Relaxed structures from a DFT study of interstitial F next to interstitial H in ZrO2 (P21/c)

They can include metastable forms, forms that only their symmetry keeps from distorting, and reference structures, such as a clean host or a free molecule. Many lattices were held, and may come from another functional. Learned potentials proposed many of the starting structures, and made any amorphous part.

A supercell with the defect (1 F, 1 H, 48 O and 24 Zr atoms), relaxed in r2SCAN:
74
Lattice="-6.0151 5.2249 5.2704 -6.0151 -5.2249 5.2704 3.43 0 10.5114" pbc="T T T"
O -3.484 0.923 3.381
Zr -1.758 -0.153 3.718
O -2.739 -2.115 4.07
Zr -4.697 2.396 4.161
O -1.028 1.322 5.113
O -5.749 -1.307 5.386
O -0.605 -1.293 5.358
O -5.778 3.965 5.362
F -2.958 -0.341 5.479
O -3.931 -3.486 5.987
O -4.006 1.846 6.139
Zr -2.239 -2.349 6.362
Zr -2.207 2.829 6.369
Zr -5.01 0.174 6.809
Zr 0.031 0.217 6.757
O -3.613 -1.252 7.46
O -1.559 1.324 7.745
O -6.679 -3.888 7.779
O -6.681 1.329 7.78
O -6.253 -1.346 8.029
O -1.08 -1.318 7.992
O -6.184 3.889 8.001
O -4.323 -4.296 8.675
O -9.55 0.813 8.713
O -4.317 0.896 8.678
O 0.779 0.866 8.688
H -8.458 2.316 8.87
Zr -7.778 -0.259 9.016
Zr -2.631 -0.26 9.042
Zr 2.492 -0.255 8.969
Zr -5.5 -2.8 9.428
Zr -5.541 2.39 9.411
O -8.96 -1.771 9.713
O -3.814 3.504 9.701
O -3.88 -1.63 9.917
O -7.118 1.255 10.405
O -1.955 1.273 10.405
O -1.475 -1.28 10.642
O -6.646 -1.262 10.662
O -4.75 -3.527 11.345
O -4.77 1.706 11.313
O 0.36 1.751 11.308
Zr -3.056 2.822 11.615
Zr -3.071 -2.377 11.666
Zr -0.804 0.231 12.028
Zr -11.119 0.221 12.056
Zr -5.983 0.228 12.052
O -9.375 -0.832 12.333
O 0.952 -0.824 12.276
O -4.269 4.315 12.342
O -4.271 -0.891 12.413
O -2.409 1.328 13.028
O -7.553 1.386 13.019
O -2.42 -3.91 13.052
O -1.902 -1.355 13.283
O -7.078 -1.343 13.28
O -1.929 3.865 13.254
O -5.242 0.875 13.985
Zr -8.642 -0.211 14.261
Zr -3.498 -0.21 14.271
Zr -1.382 -2.898 14.648
Zr -6.406 -2.835 14.671
Zr -6.417 2.394 14.686
O -4.666 -1.744 14.98
O -4.675 3.456 14.961
O -2.87 -3.98 15.664
O -7.981 1.275 15.672
O -2.819 1.253 15.66
O -7.499 -1.271 15.9
O -5.654 1.752 16.624
Zr -3.932 -2.388 16.895
Zr -3.89 2.829 16.874
Zr -6.832 0.207 17.302
O -5.12 -0.884 17.59

A supercell with the defect (1 F, 1 H, 48 O and 24 Zr atoms), relaxed in HSE06:
74
Lattice="-6.0151 5.2249 5.2704 -6.0151 -5.2249 5.2704 3.43 0 10.5114" pbc="T T T"
O -3.471 0.944 3.361
Zr -1.762 -0.156 3.717
O -2.741 -2.119 4.09
Zr -4.691 2.395 4.163
O -1.017 1.318 5.109
O -5.762 -1.307 5.392
O -0.612 -1.299 5.369
O -5.791 3.964 5.369
F -2.952 -0.335 5.462
O -3.928 -3.491 5.984
O -4 1.835 6.122
Zr -2.243 -2.345 6.368
Zr -2.211 2.833 6.371
Zr -5.018 0.184 6.811
Zr 0.035 0.219 6.76
O -3.606 -1.228 7.45
O -1.543 1.331 7.74
O -6.671 -3.892 7.773
O -6.672 1.33 7.772
O -6.259 -1.35 8.036
O -1.092 -1.314 8.002
O -6.196 3.891 8.007
O -4.316 -4.286 8.659
O -9.537 0.826 8.698
O -4.312 0.911 8.662
O 0.793 0.888 8.665
H -8.463 2.31 8.898
Zr -7.778 -0.266 9.017
Zr -2.64 -0.257 9.04
Zr 2.488 -0.254 8.966
Zr -5.497 -2.808 9.43
Zr -5.541 2.391 9.414
O -8.969 -1.754 9.733
O -3.824 3.519 9.72
O -3.884 -1.627 9.916
O -7.104 1.25 10.396
O -1.944 1.275 10.398
O -1.49 -1.28 10.649
O -6.656 -1.266 10.67
O -4.737 -3.546 11.322
O -4.759 1.689 11.294
O 0.374 1.728 11.285
Zr -3.061 2.823 11.614
Zr -3.076 -2.376 11.662
Zr -0.801 0.233 12.028
Zr -11.118 0.221 12.059
Zr -5.979 0.23 12.051
O 0.936 -0.844 12.3
O -4.281 -0.909 12.425
O -9.387 -0.847 12.353
O -4.279 4.298 12.362
O -2.405 -3.909 13.046
O -2.397 1.325 13.02
O -7.541 1.388 13.011
O -1.917 -1.357 13.291
O -7.09 -1.337 13.289
O -1.941 3.866 13.262
O -5.229 0.895 13.961
Zr -8.648 -0.214 14.263
Zr -3.502 -0.211 14.267
Zr -1.378 -2.901 14.652
Zr -6.403 -2.835 14.673
Zr -6.413 2.392 14.687
O -4.68 -1.722 15
O -4.69 3.48 14.982
O -2.811 1.256 15.649
O -2.857 -3.979 15.656
O -7.967 1.273 15.664
O -7.511 -1.273 15.91
O -5.643 1.731 16.601
Zr -3.936 -2.388 16.893
Zr -3.898 2.833 16.871
Zr -6.826 0.206 17.304
O -5.13 -0.907 17.613

A supercell with the defect (1 F, 1 H, 48 O and 24 Zr atoms), relaxed in PBEsol:
74
Lattice="-6.0151 5.2249 5.2704 -6.0151 -5.2249 5.2704 3.43 0 10.5114" pbc="T T T"
O -3.479 0.929 3.377
Zr -1.758 -0.164 3.717
O -2.739 -2.119 4.091
Zr -4.7 2.389 4.16
O -1.024 1.322 5.116
O -5.753 -1.305 5.385
O -0.598 -1.294 5.36
O -5.781 3.965 5.364
F -2.934 -0.334 5.476
O -3.931 -3.486 5.987
O -3.999 1.839 6.129
Zr -2.24 -2.336 6.357
Zr -2.204 2.836 6.369
Zr -5.022 0.188 6.812
Zr 0.029 0.225 6.758
O -3.613 -1.234 7.449
O -1.552 1.331 7.747
O -6.677 -3.89 7.779
O -6.674 1.327 7.777
O -6.252 -1.351 8.029
O -1.084 -1.316 7.993
O -6.188 3.887 8.001
O -4.319 -4.296 8.67
O -9.532 0.832 8.703
O -4.311 0.904 8.673
O 0.789 0.876 8.678
H -8.489 2.274 8.896
Zr -7.773 -0.269 9.016
Zr -2.632 -0.265 9.039
Zr 2.493 -0.262 8.968
Zr -5.502 -2.812 9.429
Zr -5.545 2.385 9.412
O -8.967 -1.763 9.72
O -3.818 3.508 9.707
O -3.88 -1.635 9.911
O -7.115 1.252 10.403
O -1.952 1.272 10.404
O -1.479 -1.279 10.645
O -6.647 -1.263 10.662
O -4.742 -3.534 11.337
O -4.765 1.702 11.306
O 0.369 1.742 11.3
Zr -3.056 2.829 11.613
Zr -3.069 -2.37 11.665
Zr -5.988 0.238 12.05
Zr -0.808 0.239 12.028
Zr -11.12 0.227 12.058
O -9.382 -0.838 12.34
O 0.939 -0.837 12.291
O -4.276 -0.894 12.413
O -4.275 4.309 12.351
O -2.406 1.33 13.027
O -7.551 1.39 13.017
O -2.413 -3.91 13.051
O -1.909 -1.355 13.284
O -7.08 -1.34 13.28
O -1.93 3.867 13.256
O -5.235 0.885 13.973
Zr -8.641 -0.217 14.261
Zr -3.499 -0.215 14.268
Zr -1.388 -2.898 14.65
Zr -6.409 -2.841 14.671
Zr -6.421 2.388 14.685
O -4.674 -1.735 14.987
O -4.685 3.467 14.972
O -2.868 -3.982 15.663
O -7.977 1.273 15.671
O -2.818 1.253 15.658
O -7.501 -1.27 15.901
O -5.645 1.742 16.611
Zr -3.93 -2.384 16.894
Zr -3.89 2.839 16.876
Zr -6.831 0.215 17.301
O -5.126 -0.893 17.6

A supercell with the defect (1 F, 1 H, 48 O and 24 Zr atoms), relaxed in RPBE:
74
Lattice="-6.0151 5.2249 5.2704 -6.0151 -5.2249 5.2704 3.43 0 10.5114" pbc="T T T"
O -3.489 0.916 3.383
Zr -1.754 -0.151 3.709
O -2.738 -2.12 4.042
Zr -4.702 2.392 4.16
O -1.031 1.323 5.114
O -5.742 -1.304 5.386
O -0.596 -1.289 5.351
O -5.765 3.968 5.357
F -2.964 -0.339 5.474
O -3.933 -3.479 5.993
O -4.018 1.86 6.16
Zr -2.233 -2.35 6.36
Zr -2.205 2.829 6.368
Zr -5.017 0.177 6.817
Zr 0.031 0.218 6.755
O -3.618 -1.261 7.461
O -1.573 1.321 7.747
O -6.683 -3.882 7.781
O -6.691 1.331 7.786
O -6.249 -1.346 8.029
O -1.069 -1.325 7.984
O -6.174 3.888 7.996
O -4.329 -4.309 8.694
O -9.567 0.79 8.735
O 0.758 0.833 8.718
O -4.325 0.884 8.698
H -8.446 2.302 8.851
Zr -7.78 -0.26 9.019
Zr -2.624 -0.265 9.038
Zr 2.494 -0.257 8.971
Zr -5.499 -2.799 9.429
Zr -5.543 2.388 9.412
O -8.949 -1.794 9.692
O -3.804 3.488 9.681
O -3.873 -1.637 9.914
O -7.129 1.253 10.412
O -1.969 1.271 10.409
O -1.46 -1.277 10.635
O -6.636 -1.258 10.66
O -4.785 1.729 11.339
O 0.342 1.78 11.33
O -4.764 -3.503 11.376
Zr -3.052 2.826 11.615
Zr -3.066 -2.371 11.671
Zr -0.808 0.236 12.024
Zr -11.118 0.224 12.054
Zr -5.985 0.23 12.055
O 0.968 -0.798 12.242
O -9.361 -0.814 12.312
O -4.253 4.338 12.319
O -4.256 -0.867 12.397
O -2.424 1.331 13.035
O -7.562 1.387 13.025
O -2.435 -3.907 13.059
O -1.916 3.862 13.248
O -7.067 -1.35 13.274
O -1.886 -1.353 13.279
O -5.263 0.842 14.02
Zr -8.636 -0.214 14.262
Zr -3.496 -0.214 14.275
Zr -1.386 -2.898 14.65
Zr -6.409 -2.84 14.669
Zr -6.419 2.39 14.687
O -4.654 3.423 14.931
O -4.648 -1.777 14.95
O -2.881 -3.983 15.67
O -2.828 1.248 15.67
O -7.995 1.275 15.679
O -7.487 -1.266 15.893
O -5.67 1.78 16.651
Zr -3.932 -2.385 16.896
Zr -3.887 2.832 16.873
Zr -6.836 0.212 17.301
O -5.104 -0.854 17.562
